Relaxed structures from a DFT study of the ligand transfer O* + SOCl2 → O-SOCl* + Cl*, which hands Cl to a top Ti atom (originally bonded to 5 O) on bare anatase TiO2(101)

They can include metastable forms and reference structures, such as a clean host or a free molecule. Learned potentials proposed many of the starting structures, and made any amorphous part.

A slab (128 O and 64 Ti atoms), relaxed in r2SCAN+rVV10 with the first 48 atoms held:
192
Lattice="12.7285 0 0 -3.7716 12.1569 0 0 0 30" pbc="T T F"
O 11.499 0.903 6
O 6.255 2.423 6
O 1.01 3.942 6
O 8.494 5.462 6
O 3.249 6.982 6
O -1.995 8.501 6
O 5.488 10.021 6
O 0.244 11.54 6
O 8.688 0.63 6.66
O 3.443 2.15 6.66
O 10.927 3.67 6.66
O 5.682 5.189 6.66
O 0.438 6.709 6.66
O 7.922 8.229 6.66
O 2.677 9.748 6.66
O -2.568 11.268 6.66
Ti 2.732 0.33 6.878
Ti 10.216 1.849 6.878
Ti 4.971 3.369 6.878
Ti -0.273 4.889 6.878
Ti 7.211 6.408 6.878
Ti 1.966 7.928 6.878
Ti 9.45 9.448 6.878
Ti 4.205 10.967 6.878
Ti 12.449 0.203 7.408
O 1.151 1.494 7.402
Ti 7.205 1.722 7.408
O 8.635 3.014 7.402
Ti 1.96 3.242 7.408
O 3.39 4.533 7.402
Ti 9.444 4.762 7.408
O -1.854 6.053 7.402
Ti 4.199 6.281 7.408
O 5.63 7.573 7.402
Ti -1.045 7.801 7.408
O 0.385 9.092 7.402
Ti 6.439 9.32 7.408
O 7.869 10.612 7.402
Ti 1.194 10.84 7.408
O 2.624 12.132 7.402
O 10.98 1.286 8.378
O 5.735 2.806 8.378
O 0.491 4.326 8.378
O 7.974 5.845 8.378
O 2.73 7.365 8.378
O -2.515 8.884 8.378
O 4.969 10.404 8.378
O -0.276 11.924 8.378
O 7.549 1.469 9.449
O 2.304 2.989 9.449
O 9.788 4.509 9.449
O 4.543 6.028 9.449
O -0.701 7.548 9.449
O 6.783 9.067 9.449
O 1.538 10.587 9.449
O -3.706 12.107 9.449
Ti 11.386 0.986 10.323
Ti 6.141 2.507 10.323
Ti 0.897 4.026 10.323
Ti 8.381 5.545 10.323
Ti 3.136 7.065 10.323
Ti -2.109 8.584 10.323
Ti 5.374 10.105 10.323
Ti 0.131 11.624 10.323
O 4.699 1.225 10.38
O -0.545 2.744 10.38
O 6.939 4.264 10.38
O 1.694 5.783 10.38
O 9.178 7.303 10.38
O 3.933 8.822 10.38
O -1.311 10.342 10.38
O 6.173 11.862 10.38
O 2.374 0.593 10.93
O 9.858 2.113 10.929
O 4.614 3.632 10.93
O -0.631 5.152 10.93
O 6.853 6.671 10.93
O 1.608 8.191 10.93
O 9.092 9.711 10.93
O 3.847 11.23 10.93
Ti 8.43 0.822 10.987
Ti 3.185 2.339 10.988
Ti 10.67 3.86 10.987
Ti 5.424 5.38 10.987
Ti 0.18 6.899 10.987
Ti 7.663 8.419 10.986
Ti 2.419 9.939 10.987
Ti -2.825 11.457 10.987
O 12.242 0.356 11.845
O 6.998 1.876 11.845
O 1.753 3.395 11.846
O 9.237 4.915 11.846
O 3.992 6.435 11.845
O -1.252 7.954 11.845
O 6.232 9.474 11.845
O 0.987 10.993 11.845
O 8.774 0.567 12.954
O 3.529 2.086 12.954
O 11.013 3.606 12.954
O 5.769 5.126 12.954
O 0.524 6.645 12.954
O 8.007 8.165 12.954
O 2.763 9.684 12.954
O -2.481 11.204 12.954
Ti 12.586 0.102 13.813
Ti 7.342 1.622 13.813
Ti 2.097 3.141 13.813
Ti 9.581 4.661 13.812
Ti 4.336 6.181 13.813
Ti -0.908 7.7 13.813
Ti 6.576 9.22 13.813
Ti 1.332 10.74 13.813
O 5.913 0.33 13.869
O 0.669 1.85 13.87
O 8.152 3.369 13.869
O 2.908 4.889 13.87
O 10.392 6.409 13.87
O 5.147 7.929 13.869
O -0.098 9.448 13.869
O 7.387 10.967 13.87
O 11.072 1.218 14.42
O 5.827 2.738 14.419
O 0.583 4.257 14.42
O 8.067 5.777 14.42
O 2.822 7.297 14.42
O -2.423 8.816 14.42
O 5.061 10.336 14.419
O -0.183 11.856 14.42
Ti 4.385 1.456 14.477
Ti -0.859 2.976 14.477
Ti 6.625 4.495 14.477
Ti 1.38 6.015 14.477
Ti 8.864 7.534 14.477
Ti 3.62 9.054 14.477
Ti -1.625 10.574 14.477
Ti 5.858 12.093 14.477
O 8.223 0.973 15.35
O 2.979 2.493 15.35
O 10.462 4.012 15.35
O 5.217 5.532 15.35
O -0.027 7.051 15.351
O 7.457 8.571 15.35
O 2.212 10.091 15.35
O -3.032 11.61 15.35
O 4.794 1.156 16.422
O -0.451 2.675 16.422
O 7.032 4.195 16.422
O 1.787 5.714 16.422
O 9.272 7.234 16.422
O 4.027 8.754 16.422
O -1.218 10.273 16.422
O 6.266 11.793 16.422
Ti 8.567 0.72 17.393
O 1.893 0.948 17.394
Ti 3.322 2.24 17.393
O 9.377 2.467 17.393
Ti 10.806 3.759 17.393
O 4.132 3.987 17.394
Ti 5.561 5.279 17.393
O -1.113 5.507 17.394
Ti 0.317 6.799 17.392
O 6.371 7.026 17.394
Ti 7.8 8.318 17.393
O 1.127 8.546 17.394
Ti 2.555 9.838 17.393
O 8.61 10.066 17.394
Ti -2.689 11.358 17.392
O 3.366 11.585 17.394
Ti 5.556 0.593 17.921
Ti 0.312 2.113 17.921
Ti 7.796 3.632 17.921
Ti 2.551 5.152 17.921
Ti 10.035 6.671 17.921
Ti 4.79 8.191 17.921
Ti -0.455 9.711 17.921
Ti 7.03 11.23 17.921
O 12.331 0.291 18.143
O 7.086 1.81 18.144
O 1.842 3.33 18.143
O 9.325 4.85 18.144
O 4.081 6.369 18.144
O -1.164 7.889 18.144
O 6.32 9.408 18.144
O 1.075 10.928 18.144
O 9.518 0.019 18.8
O 4.273 1.539 18.8
O 11.757 3.058 18.8
O 6.512 4.578 18.8
O 1.268 6.098 18.799
O 8.751 7.617 18.8
O 3.506 9.137 18.8
O -1.738 10.657 18.8

A slab (2 Cl, 129 O, 1 S and 64 Ti atoms), relaxed in r2SCAN+rVV10 with the first 48 atoms held:
196
Lattice="12.7285 0 0 -3.7716 12.1569 0 0 0 30" pbc="T T F"
O 11.499 0.903 6
O 6.255 2.423 6
O 1.01 3.942 6
O 8.494 5.462 6
O 3.249 6.982 6
O -1.995 8.501 6
O 5.488 10.021 6
O 0.244 11.54 6
O 8.688 0.63 6.66
O 3.443 2.15 6.66
O 10.927 3.67 6.66
O 5.682 5.189 6.66
O 0.438 6.709 6.66
O 7.922 8.229 6.66
O 2.677 9.748 6.66
O -2.568 11.268 6.66
Ti 2.732 0.33 6.878
Ti 10.216 1.849 6.878
Ti 4.971 3.369 6.878
Ti -0.273 4.889 6.878
Ti 7.211 6.408 6.878
Ti 1.966 7.928 6.878
Ti 9.45 9.448 6.878
Ti 4.205 10.967 6.878
Ti 12.449 0.203 7.408
O 1.151 1.494 7.402
Ti 7.205 1.722 7.408
O 8.635 3.014 7.402
Ti 1.96 3.242 7.408
O 3.39 4.533 7.402
Ti 9.444 4.762 7.408
O -1.854 6.053 7.402
Ti 4.199 6.281 7.408
O 5.63 7.573 7.402
Ti -1.045 7.801 7.408
O 0.385 9.092 7.402
Ti 6.439 9.32 7.408
O 7.869 10.612 7.402
Ti 1.194 10.84 7.408
O 2.624 12.132 7.402
O 10.98 1.286 8.378
O 5.735 2.806 8.378
O 0.491 4.326 8.378
O 7.974 5.845 8.378
O 2.73 7.365 8.378
O -2.515 8.884 8.378
O 4.969 10.404 8.378
O -0.276 11.924 8.378
O 7.549 1.469 9.45
O 2.302 2.989 9.449
O 9.791 4.509 9.45
O 4.542 6.031 9.449
O 6.782 9.069 9.448
O 1.539 10.585 9.45
O -3.707 12.107 9.448
O -0.698 7.546 9.458
Ti 11.385 0.988 10.322
Ti 6.142 2.506 10.321
Ti 0.895 4.029 10.321
Ti 8.382 5.548 10.323
Ti 3.134 7.066 10.32
Ti -2.099 8.578 10.323
Ti 5.374 10.105 10.322
Ti 0.13 11.621 10.323
O 4.699 1.224 10.379
O -0.546 2.746 10.38
O 6.94 4.264 10.379
O 1.694 5.784 10.383
O 9.181 7.303 10.382
O 3.932 8.823 10.38
O -1.31 10.339 10.382
O 6.17 11.864 10.379
O 2.374 0.591 10.927
O 9.858 2.114 10.934
O 4.613 3.633 10.922
O -0.629 5.152 10.937
O 6.854 6.672 10.927
O 1.608 8.19 10.937
O 9.093 9.71 10.926
O 3.847 11.23 10.934
Ti 8.429 0.821 10.99
Ti 3.187 2.337 10.982
Ti 10.668 3.86 10.989
Ti 5.428 5.378 10.983
Ti 0.183 6.897 11.01
Ti 7.666 8.421 10.985
Ti 2.418 9.938 10.989
Ti -2.827 11.454 10.984
O 12.24 0.355 11.843
O 6.995 1.877 11.845
O 1.752 3.4 11.846
O 9.238 4.917 11.845
O 3.988 6.434 11.846
O 6.231 9.476 11.843
O 0.985 10.992 11.845
O -1.248 7.951 11.854
O 3.528 2.091 12.945
O 5.764 5.126 12.945
O 8.77 0.57 12.956
O 11.015 3.612 12.959
O 0.532 6.64 12.983
O 8.006 8.17 12.951
O 2.758 9.681 12.959
O -2.487 11.204 12.951
Ti 12.582 0.105 13.809
Ti 7.338 1.624 13.813
Ti 2.087 3.151 13.8
Ti 9.583 4.668 13.814
Ti 4.325 6.189 13.801
Ti -0.895 7.691 13.822
Ti 6.573 9.223 13.809
Ti 1.326 10.736 13.815
O 5.91 0.331 13.864
O 0.66 1.856 13.864
O 8.151 3.372 13.864
O 2.904 4.891 13.885
O 10.395 6.411 13.876
O 5.138 7.935 13.864
O -0.099 9.444 13.875
O 7.38 10.972 13.869
O 11.066 1.221 14.417
O 5.824 2.74 14.417
O 0.584 4.256 14.448
O 8.066 5.783 14.408
O 2.824 7.295 14.448
O -2.425 8.818 14.418
O 5.057 10.341 14.417
O -0.189 11.855 14.408
Ti 4.385 1.451 14.459
Ti -0.865 2.976 14.483
Ti 6.629 4.497 14.46
Ti 1.385 6.011 14.541
Ti 8.865 7.542 14.475
Ti 3.617 9.06 14.483
Ti -1.632 10.571 14.474
Ti 5.854 12.096 14.48
O 2.969 2.482 15.335
O 5.225 5.544 15.335
O 7.453 8.575 15.345
O -3.038 11.613 15.345
O 8.215 0.979 15.352
O 10.454 4.02 15.355
O -0.031 7.054 15.374
O 2.202 10.096 15.354
O 4.777 1.15 16.408
O -0.485 2.663 16.425
O 7.032 4.211 16.408
O 9.266 7.24 16.421
O 4.028 8.79 16.426
O -1.225 10.277 16.421
O 6.253 11.803 16.425
O 1.784 5.717 16.489
Ti 3.288 2.265 17.339
O 4.11 4.003 17.344
Ti 5.526 5.303 17.34
Ti 8.549 0.733 17.397
O 1.877 0.947 17.381
O 9.35 2.482 17.399
Ti 10.789 3.766 17.399
O -1.122 5.508 17.413
Ti 0.323 6.794 17.415
O 6.367 7.042 17.381
Ti 7.796 8.325 17.389
O 1.122 8.554 17.413
Ti 2.544 9.851 17.401
O 8.597 10.075 17.38
Ti -2.697 11.359 17.389
O 3.344 11.606 17.399
Ti 5.53 0.61 17.914
Ti 0.29 2.108 17.92
Ti 7.772 3.652 17.914
Ti 10.03 6.682 17.922
Ti 4.789 8.213 17.92
Ti -0.466 9.713 17.922
Ti 7.018 11.239 17.924
Ti 2.549 5.153 18.044
O 7.062 1.828 18.149
O 1.81 3.324 18.099
O 9.304 4.861 18.149
O 4.077 6.401 18.099
O -1.176 7.898 18.146
O 1.059 10.945 18.15
O 12.321 0.288 18.157
O 6.32 9.419 18.157
O 9.502 0.031 18.801
O 4.253 1.594 18.783
O 11.74 3.059 18.803
O 6.454 4.58 18.783
O 8.744 7.628 18.799
O 3.501 9.153 18.803
O -1.75 10.66 18.799
O 1.238 6.119 18.851
O 3.389 4.535 20.083
S 4.46 3.744 20.68
Cl 3.505 2.491 22.03
Cl 5.372 5.023 22.034

A slab (2 Cl, 129 O, 1 S and 64 Ti atoms), relaxed in r2SCAN+rVV10 with the first 48 atoms held:
196
Lattice="12.7285 0 0 -3.7716 12.1569 0 0 0 30" pbc="T T F"
O 11.499 0.903 6
O 6.255 2.423 6
O 1.01 3.942 6
O 8.494 5.462 6
O 3.249 6.982 6
O -1.995 8.501 6
O 5.488 10.021 6
O 0.244 11.54 6
O 8.688 0.63 6.66
O 3.443 2.15 6.66
O 10.927 3.67 6.66
O 5.682 5.189 6.66
O 0.438 6.709 6.66
O 7.922 8.229 6.66
O 2.677 9.748 6.66
O -2.568 11.268 6.66
Ti 2.732 0.33 6.878
Ti 10.216 1.849 6.878
Ti 4.971 3.369 6.878
Ti -0.273 4.889 6.878
Ti 7.211 6.408 6.878
Ti 1.966 7.928 6.878
Ti 9.45 9.448 6.878
Ti 4.205 10.967 6.878
Ti 12.449 0.203 7.408
O 1.151 1.494 7.402
Ti 7.205 1.722 7.408
O 8.635 3.014 7.402
Ti 1.96 3.242 7.408
O 3.39 4.533 7.402
Ti 9.444 4.762 7.408
O -1.854 6.053 7.402
Ti 4.199 6.281 7.408
O 5.63 7.573 7.402
Ti -1.045 7.801 7.408
O 0.385 9.092 7.402
Ti 6.439 9.32 7.408
O 7.869 10.612 7.402
Ti 1.194 10.84 7.408
O 2.624 12.132 7.402
O 10.98 1.286 8.378
O 5.735 2.806 8.378
O 0.491 4.326 8.378
O 7.974 5.845 8.378
O 2.73 7.365 8.378
O -2.515 8.884 8.378
O 4.969 10.404 8.378
O -0.276 11.924 8.378
O 7.549 1.469 9.45
O 2.302 2.989 9.449
O 9.791 4.509 9.45
O 4.542 6.031 9.448
O 6.782 9.069 9.448
O -3.707 12.107 9.449
O -0.698 7.546 9.456
O 1.539 10.585 9.451
Ti 11.385 0.988 10.322
Ti 6.141 2.505 10.321
Ti 0.896 4.028 10.322
Ti 8.383 5.548 10.322
Ti 3.133 7.067 10.319
Ti -2.101 8.58 10.323
Ti 5.374 10.105 10.322
Ti 0.13 11.622 10.323
O 4.699 1.223 10.38
O -0.546 2.745 10.381
O 6.94 4.264 10.379
O 1.694 5.784 10.382
O 9.181 7.303 10.382
O 3.932 8.823 10.381
O -1.31 10.34 10.382
O 6.171 11.863 10.38
O 2.374 0.592 10.929
O 9.858 2.114 10.933
O 4.613 3.632 10.922
O -0.629 5.152 10.938
O 6.854 6.672 10.926
O 1.609 8.19 10.936
O 9.093 9.71 10.927
O 3.847 11.23 10.934
Ti 8.43 0.821 10.99
Ti 3.186 2.338 10.984
Ti 10.669 3.86 10.988
Ti 5.429 5.377 10.98
Ti 0.182 6.897 11.006
Ti 7.666 8.421 10.985
Ti 2.419 9.939 10.99
Ti -2.827 11.455 10.985
O 12.24 0.356 11.844
O 6.994 1.875 11.845
O 1.753 3.399 11.846
O 9.239 4.918 11.845
O 3.988 6.434 11.845
O 6.231 9.476 11.843
O 0.986 10.992 11.846
O -1.249 7.952 11.852
O 3.528 2.091 12.949
O 5.765 5.125 12.94
O 8.771 0.57 12.956
O 11.014 3.61 12.958
O 0.532 6.643 12.979
O 8.007 8.17 12.952
O 2.758 9.68 12.96
O -2.486 11.204 12.953
Ti 12.583 0.105 13.811
Ti 7.337 1.621 13.813
Ti 2.09 3.147 13.808
Ti 9.584 4.667 13.814
Ti 4.323 6.19 13.794
Ti -0.898 7.694 13.82
Ti 6.573 9.223 13.81
Ti 1.327 10.737 13.816
O 5.911 0.329 13.869
O 0.66 1.855 13.865
O 8.152 3.371 13.861
O 2.905 4.892 13.884
O 10.394 6.411 13.875
O 5.139 7.934 13.865
O -0.1 9.446 13.875
O 7.382 10.971 13.87
O 11.067 1.22 14.421
O 5.824 2.739 14.417
O 0.583 4.257 14.439
O 8.066 5.782 14.406
O -2.425 8.818 14.42
O 5.058 10.341 14.415
O -0.188 11.856 14.412
Ti 4.381 1.454 14.469
Ti -0.864 2.976 14.483
Ti 6.632 4.494 14.451
Ti 1.382 6.011 14.531
O 2.825 7.295 14.451
Ti 8.864 7.541 14.476
Ti 3.617 9.06 14.486
Ti -1.631 10.572 14.475
Ti 5.855 12.096 14.48
O 2.966 2.481 15.34
O 5.228 5.542 15.327
O 7.452 8.574 15.347
O -3.036 11.615 15.347
O 8.216 0.977 15.352
O 10.454 4.018 15.355
O -0.033 7.055 15.369
O 2.203 10.094 15.356
O 4.778 1.153 16.416
O -0.476 2.671 16.427
O 7.035 4.209 16.402
O 9.264 7.237 16.423
O 4.037 8.797 16.429
O -1.223 10.279 16.422
O 6.255 11.798 16.425
O 1.769 5.706 16.477
O 4.107 4.001 17.335
Ti 5.522 5.3 17.315
Ti 8.553 0.73 17.396
O 1.88 0.95 17.39
Ti 3.303 2.261 17.371
O 9.35 2.483 17.396
Ti 10.789 3.764 17.4
O -1.127 5.509 17.414
Ti 0.317 6.797 17.409
O 6.368 7.038 17.385
Ti 7.795 8.325 17.393
O 1.122 8.553 17.408
Ti 2.547 9.847 17.403
O 8.6 10.074 17.384
Ti -2.694 11.362 17.391
O 3.352 11.599 17.406
Ti 5.537 0.607 17.919
Ti 0.296 2.112 17.922
Ti 7.768 3.651 17.911
Ti 10.027 6.679 17.923
Ti 4.791 8.208 17.923
Ti -0.464 9.713 17.921
Ti 7.022 11.238 17.923
Ti 2.542 5.152 18.022
O 7.069 1.825 18.146
O 1.818 3.326 18.128
O 4.066 6.398 18.055
O -1.178 7.898 18.145
O 12.323 0.291 18.154
O 9.301 4.858 18.153
O 6.322 9.417 18.164
O 1.063 10.94 18.152
O 9.508 0.032 18.801
O 4.268 1.582 18.794
O 11.739 3.057 18.804
O 6.44 4.574 18.774
O 1.24 6.124 18.84
O 8.743 7.626 18.803
O 3.498 9.14 18.807
O -1.748 10.661 18.8
O 3.44 4.617 20.089
S 4.631 4.599 20.921
Cl 5.288 6.573 21.109
Cl 3.914 4.36 22.855

A slab (2 Cl, 129 O, 1 S and 64 Ti atoms), relaxed in r2SCAN+rVV10 with the first 48 atoms held:
196
Lattice="12.7285 0 0 -3.7716 12.1569 0 0 0 30" pbc="T T F"
O 11.499 0.903 6
O 6.255 2.423 6
O 1.01 3.942 6
O 8.494 5.462 6
O 3.249 6.982 6
O -1.995 8.501 6
O 5.488 10.021 6
O 0.244 11.54 6
O 8.688 0.63 6.66
O 3.443 2.15 6.66
O 10.927 3.67 6.66
O 5.682 5.189 6.66
O 0.438 6.709 6.66
O 7.922 8.229 6.66
O 2.677 9.748 6.66
O -2.568 11.268 6.66
Ti 2.732 0.33 6.878
Ti 10.216 1.849 6.878
Ti 4.971 3.369 6.878
Ti -0.273 4.889 6.878
Ti 7.211 6.408 6.878
Ti 1.966 7.928 6.878
Ti 9.45 9.448 6.878
Ti 4.205 10.967 6.878
Ti 12.449 0.203 7.408
O 1.151 1.494 7.402
Ti 7.205 1.722 7.408
O 8.635 3.014 7.402
Ti 1.96 3.242 7.408
O 3.39 4.533 7.402
Ti 9.444 4.762 7.408
O -1.854 6.053 7.402
Ti 4.199 6.281 7.408
O 5.63 7.573 7.402
Ti -1.045 7.801 7.408
O 0.385 9.092 7.402
Ti 6.439 9.32 7.408
O 7.869 10.612 7.402
Ti 1.194 10.84 7.408
O 2.624 12.132 7.402
O 10.98 1.286 8.378
O 5.735 2.806 8.378
O 0.491 4.326 8.378
O 7.974 5.845 8.378
O 2.73 7.365 8.378
O -2.515 8.884 8.378
O 4.969 10.404 8.378
O -0.276 11.924 8.378
O 7.549 1.469 9.45
O 2.302 2.99 9.448
O 9.79 4.509 9.45
O 4.543 6.03 9.45
O 6.782 9.068 9.448
O 1.538 10.585 9.45
O -3.708 12.107 9.448
O -0.698 7.546 9.457
Ti 11.385 0.988 10.322
Ti 6.143 2.507 10.322
Ti 0.895 4.029 10.32
Ti 8.381 5.547 10.323
Ti 3.135 7.066 10.322
Ti -2.101 8.579 10.323
Ti 5.374 10.105 10.322
Ti 0.13 11.622 10.323
O 4.7 1.224 10.379
O -0.545 2.745 10.38
O 6.939 4.264 10.38
O 1.694 5.784 10.382
O 9.181 7.303 10.382
O 3.932 8.823 10.381
O -1.31 10.339 10.382
O 6.171 11.863 10.38
O 2.374 0.592 10.926
O 9.859 2.113 10.933
O 4.613 3.633 10.924
O -0.629 5.152 10.936
O 6.854 6.672 10.928
O 1.608 8.19 10.937
O 9.093 9.71 10.927
O 3.847 11.23 10.934
Ti 8.429 0.821 10.989
Ti 3.188 2.338 10.981
Ti 10.668 3.861 10.988
Ti 5.425 5.379 10.986
Ti 0.183 6.898 11.007
Ti 7.666 8.421 10.985
Ti 2.418 9.939 10.989
Ti -2.827 11.455 10.984
O 12.241 0.355 11.843
O 6.997 1.877 11.845
O 1.754 3.4 11.845
O 9.238 4.917 11.846
O 3.988 6.434 11.847
O 6.232 9.476 11.843
O 0.986 10.992 11.845
O -1.249 7.951 11.853
O 3.529 2.089 12.944
O 5.765 5.127 12.948
O 8.772 0.57 12.956
O 11.014 3.611 12.957
O 0.532 6.641 12.98
O 8.007 8.169 12.952
O 2.759 9.681 12.959
O -2.485 11.204 12.951
Ti 12.583 0.104 13.809
Ti 7.34 1.626 13.813
Ti 2.088 3.151 13.798
Ti 9.581 4.667 13.815
Ti 4.329 6.186 13.809
Ti -0.897 7.692 13.82
Ti 6.573 9.223 13.81
Ti 1.327 10.737 13.815
O 5.911 0.331 13.864
O 0.662 1.855 13.864
O 8.152 3.372 13.867
O 2.906 4.89 13.884
O 10.394 6.41 13.876
O 5.139 7.934 13.865
O -0.098 9.445 13.874
O 7.382 10.971 13.869
O 11.069 1.22 14.419
O 5.824 2.74 14.415
O 0.585 4.257 14.44
O 8.066 5.781 14.412
O 2.824 7.295 14.448
O -2.424 8.817 14.419
O 5.058 10.34 14.417
O -0.187 11.855 14.412
Ti 4.386 1.451 14.459
Ti -0.864 2.976 14.479
Ti 6.626 4.499 14.468
Ti 1.385 6.012 14.535
Ti 8.864 7.541 14.475
Ti 3.618 9.058 14.482
Ti -1.631 10.57 14.473
Ti 5.855 12.096 14.478
O 2.97 2.483 15.335
O 5.224 5.544 15.34
O 7.454 8.574 15.346
O -3.037 11.611 15.345
O 8.217 0.977 15.352
O 10.457 4.017 15.354
O -0.029 7.055 15.371
O 2.204 10.096 15.354
O 4.784 1.155 16.41
O -0.473 2.669 16.421
O 7.026 4.203 16.412
O 9.266 7.238 16.421
O 4.029 8.786 16.425
O -1.223 10.276 16.421
O 6.256 11.799 16.424
O 1.782 5.711 16.483
Ti 3.298 2.264 17.335
O 4.106 4.004 17.347
Ti 8.555 0.73 17.395
O 1.881 0.949 17.377
O 9.362 2.475 17.398
Ti 10.794 3.765 17.397
Ti 5.537 5.291 17.368
O -1.12 5.509 17.409
Ti 0.319 6.795 17.411
O 6.367 7.038 17.387
Ti 7.796 8.321 17.39
O 1.123 8.555 17.411
Ti 2.547 9.851 17.399
O 8.602 10.072 17.385
Ti -2.694 11.358 17.387
O 3.347 11.604 17.398
Ti 5.536 0.612 17.918
Ti 0.295 2.104 17.913
Ti 7.777 3.647 17.917
Ti 10.031 6.679 17.921
Ti 4.789 8.209 17.919
Ti -0.462 9.714 17.921
Ti 7.02 11.235 17.922
Ti 2.555 5.163 18.034
O 7.07 1.823 18.149
O 1.823 3.315 18.139
O 9.312 4.857 18.146
O 4.074 6.399 18.109
O -1.175 7.898 18.146
O 12.324 0.289 18.154
O 6.321 9.417 18.154
O 1.062 10.946 18.15
O 9.507 0.026 18.8
O 4.254 1.59 18.784
O 11.749 3.058 18.801
O 6.479 4.581 18.786
O 1.234 6.12 18.845
O 8.745 7.623 18.8
O 3.503 9.152 18.802
O -1.745 10.664 18.8
O 3.358 4.58 20.117
S 3.154 3.331 20.844
Cl 4.932 2.954 21.801
Cl 2.006 3.839 22.494

A slab (2 Cl, 129 O, 1 S and 64 Ti atoms), relaxed in r2SCAN+rVV10 with the first 48 atoms held:
196
Lattice="12.7285 0 0 -3.7716 12.1569 0 0 0 30" pbc="T T F"
O 11.499 0.903 6
O 6.255 2.423 6
O 1.01 3.942 6
O 8.494 5.462 6
O 3.249 6.982 6
O -1.995 8.501 6
O 5.488 10.021 6
O 0.244 11.54 6
O 8.688 0.63 6.66
O 3.443 2.15 6.66
O 10.927 3.67 6.66
O 5.682 5.189 6.66
O 0.438 6.709 6.66
O 7.922 8.229 6.66
O 2.677 9.748 6.66
O -2.568 11.268 6.66
Ti 2.732 0.33 6.878
Ti 10.216 1.849 6.878
Ti 4.971 3.369 6.878
Ti -0.273 4.889 6.878
Ti 7.211 6.408 6.878
Ti 1.966 7.928 6.878
Ti 9.45 9.448 6.878
Ti 4.205 10.967 6.878
Ti 12.449 0.203 7.408
O 1.151 1.494 7.402
Ti 7.205 1.722 7.408
O 8.635 3.014 7.402
Ti 1.96 3.242 7.408
O 3.39 4.533 7.402
Ti 9.444 4.762 7.408
O -1.854 6.053 7.402
Ti 4.199 6.281 7.408
O 5.63 7.573 7.402
Ti -1.045 7.801 7.408
O 0.385 9.092 7.402
Ti 6.439 9.32 7.408
O 7.869 10.612 7.402
Ti 1.194 10.84 7.408
O 2.624 12.132 7.402
O 10.98 1.286 8.378
O 5.735 2.806 8.378
O 0.491 4.326 8.378
O 7.974 5.845 8.378
O 2.73 7.365 8.378
O -2.515 8.884 8.378
O 4.969 10.404 8.378
O -0.276 11.924 8.378
O 7.547 1.471 9.449
O 9.785 4.511 9.448
O -0.704 7.549 9.447
O 2.305 2.985 9.456
O 4.538 6.026 9.455
O 6.785 9.074 9.456
O 1.541 10.586 9.452
O -3.702 12.106 9.46
Ti 11.397 0.982 10.321
Ti 6.138 2.508 10.321
Ti 0.901 4.018 10.32
Ti 8.376 5.549 10.319
Ti 3.132 7.059 10.322
Ti -2.112 8.589 10.319
Ti 5.381 10.112 10.324
Ti 0.124 11.628 10.294
O 4.698 1.221 10.384
O -0.547 2.745 10.381
O 6.93 4.269 10.379
O 1.694 5.781 10.381
O 9.171 7.309 10.381
O 3.933 8.824 10.373
O -1.31 10.345 10.383
O 6.175 11.864 10.383
O 2.378 0.59 10.939
O 9.857 2.113 10.931
O 4.611 3.631 10.942
O -0.632 5.153 10.93
O 6.848 6.675 10.932
O 1.608 8.192 10.924
O 9.093 9.713 10.944
O 3.848 11.231 10.931
Ti 8.432 0.828 10.991
Ti 3.186 2.338 11.015
Ti 10.667 3.86 10.988
Ti 5.423 5.381 10.998
Ti 0.177 6.895 10.986
Ti 7.662 8.419 10.998
Ti 2.444 9.921 10.992
Ti -2.823 11.457 11.022
O 6.993 1.882 11.84
O 1.749 3.394 11.847
O 9.226 4.919 11.838
O -1.256 7.961 11.838
O 0.986 10.99 11.837
O 12.241 0.36 11.851
O 3.986 6.455 11.853
O 6.213 9.475 11.854
O 10.994 3.618 12.95
O 0.527 6.673 12.948
O 8.75 0.564 12.958
O 3.517 2.084 12.981
O 5.752 5.143 12.957
O 7.988 8.176 12.96
O 2.773 9.673 12.979
O -2.483 11.215 12.989
Ti 1.277 10.778 13.714
Ti 12.59 0.109 13.82
Ti 7.315 1.631 13.808
Ti 2.086 3.139 13.814
Ti 9.564 4.673 13.803
Ti 4.306 6.187 13.818
O 10.367 6.428 13.848
Ti -0.928 7.723 13.799
Ti 6.565 9.249 13.819
O 5.878 0.349 13.86
O 0.652 1.86 13.876
O 8.13 3.383 13.859
O 2.885 4.907 13.864
O 5.121 7.949 13.912
O -0.116 9.47 13.881
O 7.363 10.985 13.87
O 11.051 1.238 14.403
O 5.809 2.751 14.422
O 0.558 4.269 14.393
O 8.05 5.789 14.422
O -2.437 8.829 14.425
Ti -0.88 2.987 14.48
Ti 6.616 4.502 14.476
Ti 1.349 6.016 14.478
O 2.814 7.306 14.494
Ti 8.855 7.539 14.478
Ti 3.634 9.046 14.536
O 5.053 10.341 14.49
O -0.192 11.861 14.476
Ti 5.846 12.121 14.49
Ti 4.373 1.47 14.551
Ti -1.639 10.58 14.57
O 8.185 0.992 15.344
O 10.436 4.034 15.338
O 5.191 5.538 15.342
O -0.075 7.051 15.327
O 7.447 8.598 15.346
O 2.176 10.151 15.299
O 2.94 2.512 15.36
O -3.062 11.64 15.37
O -0.489 2.705 16.424
O 6.993 4.224 16.419
O 1.691 5.69 16.413
O 9.237 7.263 16.422
O 6.259 11.889 16.424
O 4.79 1.249 16.485
O -1.306 10.257 16.5
O 3.892 8.86 16.665
Ti 2.383 9.962 17.118
O 1.026 8.592 17.275
Ti 8.512 0.763 17.394
O 1.857 0.979 17.392
Ti 3.286 2.246 17.41
O 9.324 2.517 17.372
Ti 10.76 3.794 17.386
O 4.075 4.004 17.382
Ti 5.466 5.258 17.361
O -1.177 5.543 17.373
Ti 0.253 6.849 17.367
O 6.277 7.098 17.384
Ti 7.797 8.419 17.364
O 8.594 10.114 17.399
Ti -2.686 11.39 17.423
O 3.314 11.629 17.385
Ti 0.265 2.149 17.935
Ti 7.749 3.678 17.934
Ti 2.468 5.173 17.918
Ti 9.976 6.699 17.939
O 0.944 11.032 17.901
Ti 6.999 11.305 17.925
O 3.986 6.381 18.041
O 6.286 9.501 18.039
Ti 5.522 0.635 18.053
Ti 4.916 8.1 18.107
Ti -0.496 9.72 18.077
O 12.303 0.336 18.17
O 7.059 1.862 18.173
O 1.789 3.357 18.167
O 9.275 4.886 18.167
O -1.219 7.898 18.184
O 9.464 0.061 18.798
O 4.192 1.597 18.846
O 11.703 3.099 18.797
O 6.435 4.62 18.778
O 1.228 6.185 18.783
O 8.687 7.675 18.782
O -1.791 10.721 18.868
O 2.92 9.37 19.065
O 0.651 9.397 19.982
Cl 5.195 7.911 20.348
S 2.079 9.562 20.299
Cl 2.309 11.833 20.509
